Relaxed structures: GaAs0.75Sb0.25/AlAs0.5625Sb0.4375 on In0.8125Ga0.1875P(001)

Each layer is strained to the substrate's lattice, and an alloy is one quasirandom cell.

Bulk GaAs0.75Sb0.25, strained in its (001) plane (12 As, 16 Ga and 4 Sb atoms), relaxed in r2SCAN+rVV10:
32
Lattice="8.2038 0 0 0 8.2038 0 0 0 11.4675" pbc="T T T"
Ga 0.101 4.089 0.644
Ga 0.022 0.014 0.719
Ga 4.08 0 0.738
Ga 3.996 4.103 0.671
As 2.036 0.013 2.123
As 6.17 0.021 2.127
As 2.032 4.086 2.123
Sb 6.166 4.095 2.129
Ga 2.043 2.044 3.535
Ga 1.981 6.155 3.459
Ga 6.258 6.252 3.584
Ga 6.156 1.969 3.651
As 0.045 2.034 4.989
As 4.052 2.03 4.988
As 0.066 6.17 4.987
Sb 4.071 6.165 4.996
Ga 0.107 0.003 6.398
Ga 0.09 4.097 6.375
Ga 3.987 0.091 6.477
Ga 4.005 4.003 6.452
As 2.029 0.016 7.912
Sb 6.165 0.016 7.906
As 2.031 4.084 7.903
Sb 6.165 4.083 7.905
Ga 2.033 2.037 9.318
Ga 2.048 6.166 9.297
Ga 6.166 2.05 9.5
Ga 6.148 6.151 9.467
As 0.048 2.036 10.779
As 4.054 2.039 10.779
As 0.042 6.167 10.772
As 4.053 6.166 10.776

Bulk AlAs0.5625Sb0.4375, strained in its (001) plane (16 Al, 9 As and 7 Sb atoms), relaxed in r2SCAN+rVV10:
32
Lattice="8.2038 0 0 0 8.2038 0 0 0 11.9085" pbc="T T T"
Al 0.117 0.116 0.743
Al 0.026 3.996 0.835
Al 3.972 0.001 0.862
Al 4.089 4.093 0.95
As 2.002 0.036 2.304
Sb 6.185 0.024 2.281
As 2.017 4.069 2.294
As 6.195 4.057 2.293
Al 1.948 6.149 3.625
Al 2.038 2.06 3.728
Al 6.278 6.048 3.746
Al 6.157 2.136 3.847
As 0.045 2.066 5.179
As 4.049 2.069 5.169
As 0.061 6.137 5.186
Sb 4.066 6.142 5.184
Al 0.095 0.006 6.563
Al 0.111 4.095 6.582
Al 3.996 0.123 6.668
Al 3.98 3.986 6.689
As 2.009 0.04 8.124
Sb 6.182 0.045 8.127
As 2.007 4.064 8.128
Sb 6.182 4.062 8.128
Al 2.04 6.14 9.468
Al 1.948 2.067 9.586
Al 6.146 6.156 9.678
Al 6.282 2.052 9.801
As 0.079 2.079 11.197
Sb 4.054 2.071 11.188
Sb 0.058 6.136 11.192
Sb 4.03 6.127 11.193

A superlattice of the two layers (24 Al, 33 As, 24 Ga and 15 Sb atoms), relaxed in r2SCAN:
96
Lattice="8.2038 0 0 0 8.2038 0 0 0 35.0615" pbc="T T T"
Ga 8.2 0.038 0.64
Ga 0.095 4.068 0.59
Ga 4.116 0.077 0.734
Ga 3.993 4.025 0.693
As 2.023 0.034 2.068
As 6.191 0.047 2.126
As 2.009 4.065 2.11
Sb 6.181 4.08 2.122
Ga 1.976 6.164 3.421
Ga 2.024 2.036 3.536
Ga 6.262 6.254 3.563
Ga 6.18 1.977 3.67
As 0.053 2.031 5.022
As 4.051 2.029 4.983
As 0.069 6.175 4.977
Sb 4.066 6.171 4.974
Ga 4.005 4.009 6.449
Ga 0.095 4.107 6.39
Ga 0.109 8.2 6.417
Ga 3.989 0.089 6.478
As 2.036 0.013 7.928
Sb 6.163 0.013 7.926
As 2.038 4.089 7.919
Sb 6.163 4.088 7.925
Ga 2.037 2.037 9.338
Ga 2.053 6.167 9.325
Ga 6.166 2.048 9.526
Ga 6.149 6.155 9.501
As 0.054 2.034 10.812
As 4.051 2.035 10.816
As 0.048 6.171 10.811
As 4.051 6.171 10.812
Ga 0.035 0.017 12.241
Ga 0.1 4.089 12.153
Ga 3.995 4.107 12.171
Ga 4.071 8.201 12.259
As 6.169 0.019 13.636
As 2.035 4.091 13.635
Sb 6.162 4.101 13.634
As 2.04 0.008 13.683
Ga 1.975 6.129 15.024
Ga 2.054 2.071 15.077
Ga 6.254 6.256 15.101
Ga 6.145 1.97 15.152
As 0.023 2.054 16.504
As 4.075 2.056 16.544
As 0.036 6.149 16.546
Sb 4.088 6.15 16.553
Al 0.104 0.025 17.888
Al 8.2 4.07 17.947
Al 3.977 0.105 18.016
Al 4.115 4 18.067
As 1.998 0.038 19.443
Sb 6.183 0.025 19.441
As 2.017 4.065 19.39
As 6.196 4.052 19.442
Al 1.974 6.139 20.755
Al 2.015 2.069 20.861
Al 6.258 6.043 20.897
Al 6.178 2.136 21.002
As 0.05 2.069 22.348
As 4.043 2.072 22.302
As 0.068 6.132 22.311
Sb 4.062 6.137 22.351
Al 0.108 4.104 23.739
Al 0.096 8.2 23.715
Al 3.992 0.13 23.819
Al 3.978 3.977 23.845
As 2.009 0.037 25.281
Sb 6.181 0.044 25.288
As 2.005 4.062 25.286
Sb 6.179 4.061 25.291
Al 2.04 6.138 26.63
Al 1.95 2.065 26.748
Al 6.143 6.155 26.848
Al 6.287 2.053 26.97
As 0.086 2.082 28.368
Sb 4.053 2.071 28.36
Sb 0.06 6.134 28.364
Sb 4.024 6.122 28.364
Al 0.118 0.118 29.825
Al 0.039 3.994 29.928
Al 3.966 8.2 29.942
Al 4.076 4.093 30.04
As 2.002 0.037 31.393
Sb 6.182 0.023 31.357
As 2.019 4.068 31.424
As 6.194 4.054 31.364
Al 1.933 6.17 32.746
Al 6.293 6.041 32.816
Al 2.054 2.036 32.853
Al 6.144 2.137 32.922
As 0.02 2.05 34.249
As 4.078 2.052 34.3
As 0.034 6.151 34.301
Sb 4.09 6.154 34.255
